Relaxed crystal structures

CaTi3O7 (Pnma), relaxed in r2SCAN+rVV10:
{"group": "Pnma", "cell": {"a": 9.786, "b": 10.558, "c": 5.35}, "sites": [["Ca", "4c", 0.0845, 0.25, 0.2113], ["Ti", "4c", 0.3061, 0.25, 0.7244], ["Ti", "8d", 0.1805, 0.5164, 0.7315], ["O", "4c", 0.4778, 0.25, 0.7061], ["O", "8d", 0.0159, 0.5564, 0.7461], ["O", "8d", 0.236, 0.1222, 0.4894], ["O", "8d", 0.2419, 0.1214, 0.9682]]}

Ca2Ti3O8 (C2/m), relaxed in r2SCAN+rVV10:
{"group": "C2/m", "cell": {"a": 11.089, "b": 6.056, "c": 5.039, "beta": 110.52}, "sites": [["Ca", "4i", 0.2747, 0, 0.8384], ["Ti", "2a", 0, 0, 0], ["Ti", "4h", 0, 0.2661, 0.5], ["O", "4i", 0.0998, 0, 0.4059], ["O", "4i", 0.3958, 0, 0.5472], ["O", "8j", 0.104, 0.2204, 0.8938]]}

Ca2Sn3O8 (C2/m), no spin, relaxed in r2SCAN+rVV10:
{"group": "C2/m", "cell": {"a": 11.315, "b": 6.333, "c": 5.322, "beta": 110.7}, "sites": [["Ca", "4i", 0.2801, 0, 0.8451], ["Sn", "2a", 0, 0, 0], ["Sn", "4h", 0, 0.262, 0.5], ["O", "4i", 0.1019, 0, 0.4144], ["O", "4i", 0.391, 0, 0.557], ["O", "8j", 0.1092, 0.2209, 0.898]]}

CaZrTi2O7 (P-1), relaxed in r2SCAN+rVV10:
{"group": "P-1", "cell": {"a": 7.183, "b": 7.212, "c": 11.341, "alpha": 81.03, "beta": 80.86, "gamma": 60.58}, "sites": [["Ca", "2i", 0.0006, 0.2539, 0.4902], ["Ca", "2i", 0.2519, -0.0001, 0.9996], ["Zr", "2i", 0.2557, 0.4978, 0.9748], ["Zr", "2i", 0.4981, 0.2569, 0.4729], ["Ti", "2i", 0.0829, 0.9782, 0.753], ["Ti", "2i", 0.1262, 0.3777, 0.7453], ["Ti", "2i", 0.3606, 0.1323, 0.2474], ["Ti", "2i", 0.3736, 0.6294, 0.2515], ["O", "2i", 0.0397, 0.3802, 0.9175], ["O", "2i", 0.0669, 0.7219, 0.2862], ["O", "2i", 0.0783, 0.3375, 0.2819], ["O", "2i", 0.1099, 0.8282, 0.9017], ["O", "2i", 0.1624, 0.8937, 0.6033], ["O", "2i", 0.2093, 0.3771, 0.5706], ["O", "2i", 0.2445, 0.9454, 0.2218], ["O", "2i", 0.2998, 0.0558, 0.7777], ["O", "2i", 0.3391, 0.4269, 0.791], ["O", "2i", 0.3777, 0.6188, 0.0822], ["O", "2i", 0.3809, 0.2028, 0.0734], ["O", "2i", 0.3789, 0.6241, 0.4206], ["O", "2i", 0.3827, 0.0354, 0.4159], ["O", "2i", 0.4452, 0.3348, 0.2897]]}

CaTi2SnO6 (Amm2), relaxed in r2SCAN+rVV10:
{"group": "Amm2", "cell": {"a": 3.714, "b": 7.486, "c": 9.064}, "sites": [["Ca", "2a", 0, 0, 0], ["Ti", "4e", 0.5, 0.2484, 0.2803], ["Sn", "2a", 0, 0, 0.4993], ["O", "2b", 0.5, 0, 0.3659], ["O", "2b", 0.5, 0, 0.8172], ["O", "4d", 0, 0.2376, 0.3463], ["O", "4e", 0.5, 0.1969, 0.0931]]}

CaTi2SnO6 (Pmn21), relaxed in r2SCAN+rVV10:
{"group": "Pmn2_1", "cell": {"a": 7.784, "b": 5.485, "c": 5.474}, "sites": [["Ca", "2a", 0, 0.7918, 0.975], ["Sn", "2a", 0, 0.2883, 0.4558], ["Ti", "4b", 0.2505, 0.7468, 0.4799], ["O", "2a", 0, 0.2436, 0.0557], ["O", "2a", 0, 0.7202, 0.446], ["O", "4b", 0.2327, 0.0254, 0.736], ["O", "4b", 0.2745, 0.453, 0.3069]]}

Ca2La2MgTi3O12 (P1), relaxed in r2SCAN+rVV10:
{"group": "P1", "cell": {"a": 5.457, "b": 5.511, "c": 7.737, "alpha": 89.91, "beta": 89.92, "gamma": 89.88}, "sites": [["Ca", "1a", 0, 0, 0], ["Ca", "1a", 0.4962, 0.4169, 0.4832], ["La", "1a", 0.0098, 0.9362, 0.4812], ["La", "1a", 0.5152, 0.4945, 0.0037], ["Mg", "1a", 0.5058, 0.9603, 0.2417], ["Ti", "1a", 0.0062, 0.4612, 0.2437], ["Ti", "1a", 0.0121, 0.4638, 0.741], ["Ti", "1a", 0.5109, 0.9657, 0.7445], ["O", "1a", 0.0742, 0.4426, 0.9881], ["O", "1a", 0.2138, 0.1816, 0.2761], ["O", "1a", 0.2214, 0.1801, 0.7041], ["O", "1a", 0.2873, 0.6625, 0.2834], ["O", "1a", 0.289, 0.6697, 0.6993], ["O", "1a", 0.4249, 0.9425, 0.9815], ["O", "1a", 0.5742, 0.9789, 0.5024], ["O", "1a", 0.7247, 0.2429, 0.7823], ["O", "1a", 0.7286, 0.2523, 0.2083], ["O", "1a", 0.7941, 0.7457, 0.7837], ["O", "1a", 0.8047, 0.7426, 0.201], ["O", "1a", 0.9251, 0.472, 0.4963]]}

Ca2La2MgTi3O12 (P-1), relaxed in r2SCAN+rVV10:
{"group": "P-1", "cell": {"a": 5.453, "b": 5.497, "c": 7.772, "alpha": 89.97, "beta": 89.87, "gamma": 89.86}, "sites": [["Mg", "1a", 0, 0, 0], ["Ti", "1b", 0, 0, 0.5], ["Ti", "1e", 0.5, 0.5, 0], ["Ti", "1h", 0.5, 0.5, 0.5], ["Ca", "2i", 0.9911, 0.4639, 0.2365], ["La", "2i", 0.5041, 0.974, 0.242], ["O", "2i", 0.0662, 0.032, 0.2605], ["O", "2i", 0.4226, 0.497, 0.2543], ["O", "2i", 0.7056, 0.2177, 0.0285], ["O", "2i", 0.7739, 0.7087, 0.0443], ["O", "2i", 0.7108, 0.2137, 0.4715], ["O", "2i", 0.7793, 0.7161, 0.4508]]}

Ca10AlTi8NbSi10O50 (P-1), relaxed in r2SCAN+rVV10:
{"group": "P-1", "cell": {"a": 6.536, "b": 7.007, "c": 21.924, "alpha": 86.91, "beta": 81.72, "gamma": 66.39}, "sites": [["Ca", "2i", 0.0648, 0.2321, 0.868], ["Ca", "2i", 0.1382, 0.7555, 0.7324], ["Ca", "2i", 0.2659, 0.2495, 0.4678], ["Ca", "2i", 0.3326, 0.7465, 0.3321], ["Ca", "2i", 0.4739, 0.2314, 0.0676], ["Al", "1a", 0, 0, 0], ["Ti", "2i", 0.201, 0.0018, 0.6], ["Ti", "2i", 0.2008, 0.5018, 0.6002], ["Ti", "2i", 0.3974, -0.0047, 0.2004], ["Ti", "2i", 0.3974, 0.4956, 0.199], ["Nb", "1c", 0, 0.5, 0], ["Si", "2i", 0.0672, 0.7552, 0.8729], ["Si", "2i", 0.1384, 0.2521, 0.7277], ["Si", "2i", 0.2635, 0.7495, 0.4725], ["Si", "2i", 0.3338, 0.2483, 0.3273], ["Si", "2i", 0.4543, 0.7537, 0.0722], ["O", "2i", 0.0141, 0.2445, 0.9725], ["O", "2i", 0.0564, 0.383, 0.0862], ["O", "2i", 0.0552, 0.1206, 0.6846], ["O", "2i", 0.0685, 0.5893, 0.2249], ["O", "2i", 0.0952, 0.0797, 0.1729], ["O", "2i", 0.1014, 0.9115, 0.4262], ["O", "2i", 0.1269, 0.4109, 0.374], ["O", "2i", 0.1461, 0.8828, 0.9176], ["O", "2i", 0.1395, 0.6176, 0.5152], ["O", "2i", 0.1878, 0.7514, 0.6286], ["O", "2i", 0.2158, 0.2506, 0.5716], ["O", "2i", 0.2612, 0.3856, 0.6853], ["O", "2i", 0.2502, 0.1161, 0.2846], ["O", "2i", 0.2746, 0.5954, 0.8259], ["O", "2i", 0.2936, 0.9165, 0.0268], ["O", "2i", 0.3016, 0.0858, 0.7731], ["O", "2i", 0.3346, 0.4079, 0.9748], ["O", "2i", 0.3391, 0.6144, 0.1147], ["O", "2i", 0.3459, 0.8826, 0.5152], ["O", "2i", 0.386, 0.7464, 0.2283], ["O", "2i", 0.4085, 0.247, 0.1713], ["O", "2i", 0.4566, 0.3811, 0.2846], ["O", "2i", 0.4546, 0.121, 0.8847], ["O", "2i", 0.4708, 0.5866, 0.426], ["O", "2i", 0.4965, 0.0859, 0.3735]]}

CaTiSiO5 (C2/c), relaxed in r2SCAN+rVV10:
{"group": "C2/c", "cell": {"a": 6.539, "b": 8.685, "c": 7.007, "beta": 113.64}, "sites": [["Ca", "4e", 0, 0.3305, 0.25], ["Ti", "4a", 0, 0, 0], ["Si", "4e", 0, 0.6814, 0.25], ["O", "4e", 0, 0.0712, 0.25], ["O", "8f", 0.1032, 0.212, 0.6175], ["O", "8f", 0.1847, 0.4347, 0.9125]]}

CaTiSiO5 (C2/c), relaxed in PBE0:
{"group": "C2/c", "cell": {"a": 6.591, "b": 8.678, "c": 7.04, "beta": 113.99}, "sites": [["Ca", "4e", 0, 0.3285, 0.25], ["Ti", "4a", 0, 0, 0], ["Si", "4e", 0, 0.6805, 0.25], ["O", "4e", 0, 0.0687, 0.25], ["O", "8f", 0.0986, 0.2127, 0.6154], ["O", "8f", 0.1865, 0.4361, 0.9076]]}

CaTiO3 (Pnma), relaxed in r2SCAN+rVV10:
{"group": "Pnma", "cell": {"a": 5.437, "b": 7.606, "c": 5.349}, "sites": [["Ca", "4c", 0.042, 0.25, 0.9914], ["Ti", "4b", 0, 0, 0.5], ["O", "4c", 0.4811, 0.25, 0.0772], ["O", "8d", 0.2905, 0.0405, 0.7088]]}
